Relaxed structures: F-43m AlSb(110) on C2/m AlNbO4(110)

3 cells of AlSb(110) on 2 of AlNbO4(110), with [1-1-2] along [1-12]; the film is strained by +1.1% and −3.8% in the plane and +0.6% along its normal. The learned potential PET-MAD placed the film on the substrate, for up to three pairs of terminations. DFT then relaxed up to 6 Å on each side of the interface, with the rest of the substrate held and the rest of the film rigid, and the same atoms of each slab alone.

The interface (57 Al, 24 Nb, 96 O and 33 Sb atoms), relaxed in r2SCAN+rVV10:
210
Lattice="-4.4462 6.1866 0 -8.2298 -6.1866 0 0 0 57.6" pbc="T T F"
O -10.573 -0.026 6.631
O -4.235 -0.026 6.631
O -8.838 2.087 6.986
O -2.5 2.087 6.986
O -8.675 -1.704 7.103
O -2.337 -1.704 7.103
Al -8.878 0.165 7.276
Al -2.54 0.165 7.276
O -7.07 0.463 7.39
O -0.732 0.463 7.39
Nb -8.951 -3.448 7.554
Nb -7.06 2.739 7.554
O -7.184 -4.009 8.002
O -5.292 2.178 8.002
Nb -11.686 -0.088 8.085
Nb -5.348 -0.088 8.085
O -5.53 -1.879 8.34
O -3.638 4.307 8.34
Al -5.476 -3.663 8.575
Al -3.585 2.523 8.575
O -9.678 0.585 8.873
O -3.34 0.585 8.873
O -9.759 -3.369 9.201
O -7.867 2.817 9.201
O -11.825 0.338 10.134
O -5.487 0.338 10.134
O -5.599 -3.661 10.479
O -3.707 2.526 10.479
Al -9.973 0.57 10.73
Al -3.635 0.57 10.73
O -9.787 -1.235 10.985
O -3.448 -1.235 10.985
Nb -9.929 -3.009 11.121
Nb -8.037 3.178 11.121
O -8.211 0.881 11.263
O -1.873 0.881 11.263
O -8.25 -3.587 11.642
O -6.358 2.6 11.642
Nb -8.409 -5.885 11.811
Nb -6.518 0.302 11.811
O -6.652 -1.481 11.939
O -4.761 4.705 11.939
Al -6.505 -3.295 12.158
Al -4.613 2.892 12.158
O -10.84 0.944 12.378
O -4.502 0.944 12.378
O -4.657 -3.073 12.713
O -2.765 3.113 12.713
O -8.463 -5.494 13.732
O -6.572 0.693 13.732
O -6.726 -3.325 14.067
O -4.834 2.862 14.067
Al -11.061 0.914 14.287
Al -4.723 0.914 14.287
O -10.914 -0.9 14.505
O -4.576 -0.9 14.505
Nb -4.711 -2.683 14.633
Nb -2.819 3.504 14.633
O -9.316 1.206 14.803
O -2.978 1.206 14.803
O -9.362 -3.247 15.212
O -7.47 2.94 15.212
Nb -7.63 0.642 15.382
Nb -1.292 0.642 15.382
O -7.765 -1.141 15.509
O -5.873 5.046 15.509
Al -7.617 -2.955 15.728
Al -5.725 3.232 15.728
O -7.506 -4.903 15.948
O -5.614 1.284 15.948
O -5.769 -2.733 16.283
O -3.877 3.453 16.283
O -7.684 1.033 17.302
O -1.346 1.033 17.302
O -7.838 -2.984 17.637
O -5.947 3.202 17.637
Al -7.727 -4.932 17.857
Al -5.835 1.254 17.857
O -12.026 -0.559 18.076
O -5.688 -0.559 18.076
Nb -5.823 -2.343 18.203
Nb -3.931 3.844 18.203
O -10.429 1.546 18.373
O -4.091 1.546 18.373
O -10.474 -2.907 18.783
O -4.136 -2.907 18.783
Nb -8.742 0.982 18.952
Nb -2.404 0.982 18.952
O -8.877 -0.801 19.08
O -2.539 -0.801 19.08
Al -8.729 -2.615 19.298
Al -6.838 3.572 19.298
O -8.618 -4.563 19.519
O -6.727 1.624 19.519
O -6.881 -2.393 19.853
O -4.989 3.794 19.853
O -8.796 1.373 20.872
O -2.458 1.373 20.872
O -8.951 -2.644 21.207
O -7.059 3.542 21.207
Al -8.84 -4.592 21.427
Al -6.948 1.595 21.427
O -6.8 -0.219 21.646
O -0.462 -0.219 21.646
Nb -6.935 -2.003 21.774
Nb -5.043 4.184 21.774
O -7.114 -4.279 21.913
O -5.21 1.893 21.946
O -5.236 -2.559 22.309
O -3.352 3.607 22.319
Nb -9.887 1.327 22.497
Nb -3.526 1.324 22.52
O -10.005 -0.46 22.585
O -3.644 -0.46 22.627
Al -9.818 -2.253 22.8
Al -3.492 -2.271 22.835
O -1.505 1.93 23.078
O -7.842 1.967 23.099
O -7.95 -2.012 23.475
O -6.083 4.137 23.469
O -10.001 1.747 24.357
O -3.603 1.682 24.457
O -10.098 -2.288 24.614
O -3.753 -2.254 24.733
Al -1.731 1.89 24.937
Al -8.131 1.904 24.962
O -8.08 0.111 25.281
O -1.645 0.087 25.295
O -8.224 -3.914 25.446
Nb -6.255 4.492 25.419
Nb -8.177 -1.671 25.451
O -6.38 2.188 25.585
Al -11.033 -1.877 26.046
O -11.173 -0.104 25.986
O -4.548 3.935 25.991
Nb -6.561 -4.504 26.123
Nb -4.657 1.617 26.143
O -6.498 -2.146 26.158
Al -4.648 -1.967 26.293
O -4.775 -0.167 26.354
O -9.165 2.398 26.493
O -2.581 2.396 26.548
O -9.438 -1.812 27.031
O -2.875 -1.874 27.133
Al -10.042 -3.149 28.193
Sb -7.924 -4.592 28.718
Al -6.804 3.556 28.737
Sb -8.268 1.388 28.946
Sb -4.365 2.326 28.908
Al -5.842 -3.326 29.638
Sb -10.224 -1.508 30.784
Sb -2.004 -1.071 30.886
Al -12.312 0.119 30.976
Al -4.091 0.567 30.974
Sb -6.056 -1.191 31.119
Al -8.306 0.216 31.263
Sb -8.102 -4.421 33.122
Al -10.216 -2.751 33.131
Al -6.283 3.541 33.111
Sb -4.151 1.942 33.227
Al -6.02 -2.804 33.253
Sb -8.303 1.876 33.287
Al -8.033 -5.852 35.383
Sb -10.345 -1.247 35.383
Sb -6.12 -1.247 35.383
Sb -1.895 -1.247 35.383
Al -8.254 0.335 35.383
Al -4.028 0.335 35.383
Sb -8.122 -4.34 37.574
Al -10.256 -2.758 37.575
Al -6.031 -2.758 37.575
Sb -8.343 1.846 37.574
Sb -4.118 1.846 37.574
Al -6.251 3.428 37.575
Al -8.033 -5.852 39.766
Sb -10.345 -1.247 39.766
Sb -6.12 -1.247 39.766
Sb -1.895 -1.247 39.766
Al -8.254 0.335 39.766
Al -4.028 0.335 39.766
Sb -8.122 -4.34 41.958
Al -10.256 -2.758 41.958
Al -6.031 -2.758 41.958
Sb -8.343 1.846 41.958
Sb -4.118 1.846 41.958
Al -6.251 3.428 41.958
Al -8.033 -5.852 44.15
Sb -10.345 -1.247 44.15
Sb -6.12 -1.247 44.15
Sb -1.895 -1.247 44.15
Al -8.254 0.335 44.15
Al -4.028 0.335 44.15
Al -10.252 -2.78 46.316
Al -6.027 -2.78 46.316
Al -6.248 3.406 46.316
Sb -8.122 -4.373 46.367
Sb -8.343 1.813 46.367
Sb -4.118 1.813 46.367
Sb -10.347 -1.237 48.482
Sb -6.122 -1.237 48.482
Sb -1.896 -1.237 48.482
Al -8.034 -5.823 48.637
Al -8.255 0.363 48.637
Al -4.029 0.363 48.637
Al -10.266 -3.268 50.141
Al -6.041 -3.268 50.141
Al -6.262 2.918 50.141
Sb -8.145 -4.548 50.989
Sb -8.366 1.638 50.989
Sb -4.141 1.638 50.989

The strained slab of F-43m AlSb(110) alone (33 Al and 33 Sb atoms), relaxed in r2SCAN+rVV10:
66
Lattice="-4.4462 6.1866 0 -8.2298 -6.1866 0 0 0 35.84" pbc="T T F"
Sb -8.2 -4.554 6.698
Sb -8.42 1.634 6.699
Sb -4.194 1.633 6.7
Al -10.322 -3.263 7.533
Al -6.097 -3.265 7.533
Al -6.317 2.922 7.533
Al -8.073 -5.822 9.053
Al -8.294 0.365 9.052
Al -4.068 0.363 9.052
Sb -10.389 -1.234 9.2
Sb -6.162 -1.236 9.2
Sb -1.938 -1.237 9.2
Sb -8.167 -4.369 11.321
Sb -8.387 1.818 11.321
Sb -4.162 1.817 11.32
Al -10.298 -2.778 11.37
Al -6.074 -2.779 11.371
Al -6.294 3.408 11.37
Al -8.083 -5.854 13.535
Sb -10.396 -1.25 13.535
Sb -6.17 -1.25 13.535
Sb -1.945 -1.25 13.535
Al -8.304 0.332 13.535
Al -4.079 0.332 13.535
Sb -8.173 -4.343 15.727
Al -10.306 -2.761 15.727
Al -6.081 -2.761 15.727
Sb -8.393 1.844 15.727
Sb -4.168 1.844 15.727
Al -6.302 3.426 15.727
Al -8.083 -5.854 17.919
Sb -10.396 -1.25 17.919
Sb -6.17 -1.25 17.919
Sb -1.945 -1.25 17.919
Al -8.304 0.332 17.919
Al -4.079 0.332 17.919
Sb -8.173 -4.343 20.111
Al -10.306 -2.761 20.111
Al -6.081 -2.761 20.111
Sb -8.393 1.844 20.111
Sb -4.168 1.844 20.111
Al -6.302 3.426 20.111
Al -8.083 -5.854 22.303
Sb -10.396 -1.25 22.303
Sb -6.17 -1.25 22.303
Sb -1.945 -1.25 22.303
Al -8.304 0.332 22.303
Al -4.079 0.332 22.303
Sb -8.172 -4.376 24.52
Al -10.303 -2.783 24.469
Al -6.078 -2.783 24.469
Sb -8.393 1.811 24.52
Sb -4.168 1.811 24.52
Al -6.298 3.404 24.469
Sb -10.398 -1.239 26.634
Sb -6.172 -1.239 26.634
Sb -1.947 -1.239 26.634
Al -8.084 -5.826 26.789
Al -8.305 0.361 26.789
Al -4.08 0.361 26.789
Al -10.317 -3.271 28.293
Al -6.091 -3.271 28.293
Al -6.312 2.916 28.293
Sb -8.196 -4.551 29.142
Sb -8.417 1.636 29.142
Sb -4.191 1.636 29.142
